Relaxed structures: R-3m B6As(10-11) on Pn-3m Cu2O(110)

2 cells of B6As(10-11) on 2 of Cu2O(110), with [1-210] along [1-10]; the film is strained by −2.2% and −2.2% in the plane and +1.0% along its normal. The learned potential PET-MAD placed the film on the substrate, for up to three pairs of terminations. DFT then relaxed up to 6 Å on each side of the interface, with the rest of the substrate held and the rest of the film rigid, and the same atoms of each slab alone.

The interface (16 As, 96 B, 64 Cu and 32 O atoms), relaxed in r2SCAN+rVV10:
208
Lattice="0 5.996 0 -8.4796 0 0 0 0 56" pbc="T T F"
Cu -6.662 3.002 6.78
Cu -2.422 3.002 6.78
O -8.43 3.002 7.433
O -4.191 3.002 7.433
O -6.235 0.005 7.462
O -1.995 0.005 7.462
Cu -5.117 1.411 7.591
Cu -0.877 1.411 7.591
Cu -5.115 4.595 7.595
Cu -0.875 4.595 7.595
Cu -7.337 0.005 8.909
Cu -3.097 0.005 8.909
Cu -7.556 2.997 9.096
Cu -3.316 2.997 9.096
O -8.429 0.005 10.409
O -4.189 0.005 10.409
Cu -5.236 4.486 10.447
Cu -0.996 4.486 10.447
Cu -5.24 1.518 10.452
Cu -1 1.518 10.452
O -6.327 3.004 10.476
O -2.087 3.004 10.476
Cu -7.42 0 11.931
Cu -3.18 0 11.931
Cu -7.42 2.998 11.931
Cu -3.18 2.998 11.931
O -6.36 0 13.43
O -2.12 0 13.43
Cu -5.3 1.499 13.43
Cu -1.06 1.499 13.43
O -4.24 2.998 13.43
O 0 2.998 13.43
Cu -5.3 4.497 13.43
Cu -1.06 4.497 13.43
Cu -7.42 0 14.929
Cu -3.18 0 14.929
Cu -7.42 2.998 14.929
Cu -3.18 2.998 14.929
O -4.24 0 16.428
O 0 0 16.428
Cu -5.3 1.499 16.428
Cu -1.06 1.499 16.428
O -6.36 2.998 16.428
O -2.12 2.998 16.428
Cu -5.3 4.497 16.428
Cu -1.06 4.497 16.428
Cu -7.42 0 17.927
Cu -3.18 0 17.927
Cu -7.42 2.998 17.927
Cu -3.18 2.998 17.927
O -6.36 0 19.426
O -2.12 0 19.426
Cu -5.3 1.499 19.426
Cu -1.06 1.499 19.426
O -4.24 2.998 19.426
O 0 2.998 19.426
Cu -5.3 4.497 19.426
Cu -1.06 4.497 19.426
Cu -7.42 0 20.925
Cu -3.18 0 20.925
Cu -7.42 2.998 20.925
Cu -3.18 2.998 20.925
O -4.24 0 22.424
O 0 0 22.424
Cu -5.3 1.499 22.424
Cu -1.06 1.499 22.424
O -6.36 2.998 22.424
O -2.12 2.998 22.424
Cu -5.3 4.497 22.424
Cu -1.06 4.497 22.424
Cu -7.42 0 23.923
Cu -3.18 0 23.923
Cu -7.42 2.998 23.923
Cu -3.18 2.998 23.923
O -0.055 3.016 25.339
O -6.405 0.013 25.419
Cu -5.383 1.541 25.445
Cu -1.092 1.487 25.358
O -4.292 3.014 25.398
Cu -5.361 4.5 25.394
Cu -1.098 4.536 25.432
O -2.192 0.015 25.482
Cu -2.981 2.886 26.669
Cu -7.437 3.094 26.819
Cu -3.446 5.884 26.844
Cu -7.483 5.994 26.914
O -1.624 2.652 27.84
O -4.786 5.816 28.04
Cu -1.07 4.453 28.186
Cu -5.692 1.425 28.282
O -6.815 2.921 28.53
O -8.419 5.928 28.462
Cu -5.88 4.515 28.719
Cu -0.071 1.903 28.932
Cu -2.711 1.924 29.192
Cu -7.516 0.01 30.197
As -4.613 1.72 30.409
As -1.994 4.71 30.418
B -5.875 4.709 30.84
B -0.39 1.705 30.941
B -2.178 1.706 31.158
B -4.037 4.714 31.209
B -5.036 0.103 31.541
B -1.264 0.29 31.548
B -1.238 3.132 31.529
B -5.074 3.323 31.536
B -6.707 3.734 32.194
B -6.7 5.651 32.178
B -8.112 0.785 32.283
B -8.098 2.665 32.274
B -2.569 0.777 32.599
B -2.562 2.651 32.586
B -3.797 3.791 32.683
B -3.79 5.626 32.698
B -5.352 0.1 33.269
B -1.028 0.333 33.29
B -1.024 3.093 33.282
B -5.347 3.334 33.282
B -6.302 4.707 33.66
B -1.89 1.714 33.865
B -0.156 1.72 33.957
B -4.549 4.715 34.057
As -5.321 1.715 34.396
As -1.047 4.71 34.404
As -7.391 4.715 35.333
As -3.146 1.717 35.383
B -8.239 1.717 35.733
B -3.999 4.715 35.733
B -6.478 1.718 35.997
B -2.238 4.716 35.997
B -3.143 0.086 36.456
B -7.393 0.351 36.454
B -7.383 3.084 36.456
B -3.154 3.349 36.454
B -0.412 0.787 37.245
B -0.409 2.645 37.242
B -4.652 3.785 37.245
B -4.649 5.643 37.242
B -5.931 0.784 37.395
B -5.924 2.644 37.395
B -1.691 3.782 37.395
B -1.685 5.642 37.395
B -3.185 0.083 38.184
B -7.437 0.348 38.184
B -7.425 3.081 38.184
B -3.197 3.346 38.184
B -8.338 1.715 38.644
B -4.098 4.713 38.644
B -6.575 1.714 38.904
B -2.335 4.712 38.904
As -3.19 1.715 39.288
As -7.43 4.713 39.288
As -1.027 1.717 40.246
As -5.267 4.715 40.246
B -6.117 1.717 40.629
B -1.877 4.715 40.629
B -4.355 1.718 40.893
B -0.116 4.716 40.893
B -1.021 0.086 41.351
B -5.271 0.351 41.35
B -5.261 3.084 41.351
B -1.031 3.349 41.35
B -6.769 0.787 42.14
B -6.766 2.645 42.138
B -2.53 3.785 42.14
B -2.526 5.643 42.138
B -3.808 0.784 42.29
B -3.802 2.644 42.291
B -8.048 3.782 42.29
B -8.042 5.642 42.291
B -1.063 0.083 43.08
B -5.315 0.348 43.08
B -5.303 3.081 43.08
B -1.075 3.346 43.08
B -6.216 1.715 43.539
B -1.976 4.713 43.539
B -4.453 1.714 43.8
B -0.213 4.712 43.8
As -1.068 1.715 44.183
As -5.308 4.713 44.183
As -7.389 1.717 45.125
As -3.149 4.715 45.125
B -3.98 1.715 45.539
B -8.22 4.713 45.539
B -2.231 1.716 45.786
B -6.471 4.714 45.786
B -7.376 0.102 46.246
B -3.136 0.332 46.247
B -3.136 3.101 46.246
B -7.376 3.33 46.247
B -4.622 0.804 47.047
B -4.622 2.629 47.047
B -0.382 3.802 47.047
B -0.383 5.627 47.047
B -1.672 0.716 47.137
B -1.671 2.714 47.135
B -5.912 3.714 47.137
B -5.911 5.712 47.135
B -7.406 0.169 48.029
B -3.166 0.265 48.03
B -3.166 3.167 48.029
B -7.405 3.263 48.03
B -3.914 1.717 48.338
B -8.153 4.715 48.338
B -2.187 1.716 48.478
B -6.427 4.714 48.478
As -7.992 1.714 49.287
As -3.753 4.712 49.287

The strained slab of R-3m B6As(10-11) alone (16 As and 96 B atoms), relaxed in r2SCAN+rVV10:
112
Lattice="0 5.996 0 -8.4796 0 0 0 0 32" pbc="T T F"
As -4.394 1.724 6.468
As -2.02 4.722 6.482
B -0.628 1.724 7.346
B -5.767 4.722 7.311
B -2.402 1.724 7.376
B -4.004 4.722 7.427
B -5.026 0.185 7.711
B -1.36 0.267 7.7
B -1.36 3.181 7.7
B -5.026 3.263 7.711
B -6.742 3.737 8.376
B -6.742 5.707 8.376
B -8.15 0.768 8.458
B -8.15 2.68 8.458
B -2.604 0.781 8.842
B -2.604 2.668 8.841
B -3.823 3.809 8.925
B -3.823 5.636 8.925
B -5.384 0.113 9.473
B -1.057 0.339 9.484
B -1.057 3.109 9.483
B -5.383 3.335 9.474
B -6.334 4.722 9.858
B -1.894 1.724 10.082
B -0.178 1.724 10.149
B -4.595 4.722 10.257
As -5.352 1.724 10.599
As -1.07 4.722 10.605
As -7.417 4.723 11.533
As -3.172 1.725 11.582
B -8.265 1.724 11.933
B -4.026 4.722 11.933
B -6.504 1.726 12.197
B -2.264 4.724 12.197
B -3.17 0.094 12.655
B -7.42 0.359 12.654
B -7.409 3.092 12.655
B -3.18 3.357 12.654
B -0.439 0.794 13.444
B -0.435 2.653 13.442
B -4.678 3.792 13.444
B -4.675 5.651 13.442
B -5.957 0.792 13.594
B -5.951 2.652 13.595
B -1.717 3.79 13.594
B -1.711 5.65 13.595
B -3.212 0.091 14.384
B -7.463 0.356 14.383
B -7.451 3.089 14.384
B -3.224 3.354 14.383
B -8.364 1.722 14.843
B -4.125 4.72 14.843
B -6.601 1.722 15.104
B -2.362 4.72 15.104
As -3.217 1.723 15.487
As -7.457 4.721 15.487
As -1.054 1.724 16.445
As -5.293 4.722 16.445
B -6.143 1.724 16.829
B -1.903 4.722 16.829
B -4.382 1.726 17.093
B -0.142 4.724 17.093
B -5.297 0.359 17.55
B -1.058 3.357 17.55
B -1.047 0.094 17.551
B -5.287 3.092 17.551
B -6.796 0.794 18.34
B -6.793 2.653 18.338
B -2.556 3.792 18.34
B -2.553 5.651 18.338
B -3.835 0.792 18.49
B -3.829 2.652 18.491
B -8.074 3.79 18.49
B -8.068 5.65 18.491
B -1.089 0.091 19.28
B -5.341 0.356 19.279
B -5.329 3.089 19.28
B -1.101 3.354 19.279
B -6.242 1.722 19.739
B -2.002 4.72 19.739
B -4.479 1.722 20
B -0.239 4.72 20
As -1.094 1.723 20.383
As -5.334 4.721 20.383
As -7.415 1.724 21.325
As -3.176 4.723 21.325
B -4.006 1.723 21.739
B -8.246 4.721 21.739
B -2.257 1.724 21.985
B -6.497 4.722 21.985
B -7.402 0.11 22.446
B -3.163 0.34 22.446
B -3.163 3.108 22.446
B -7.402 3.338 22.446
B -4.649 0.812 23.246
B -4.649 2.637 23.247
B -0.409 3.81 23.246
B -0.409 5.635 23.247
B -1.698 0.723 23.336
B -1.698 2.722 23.335
B -5.938 3.721 23.336
B -5.938 5.72 23.335
B -7.432 0.177 24.228
B -3.192 0.272 24.229
B -3.192 3.175 24.228
B -7.432 3.27 24.229
B -3.94 1.725 24.538
B -8.18 4.723 24.538
B -2.213 1.724 24.677
B -6.453 4.722 24.677
As -8.019 1.722 25.487
As -3.779 4.72 25.487
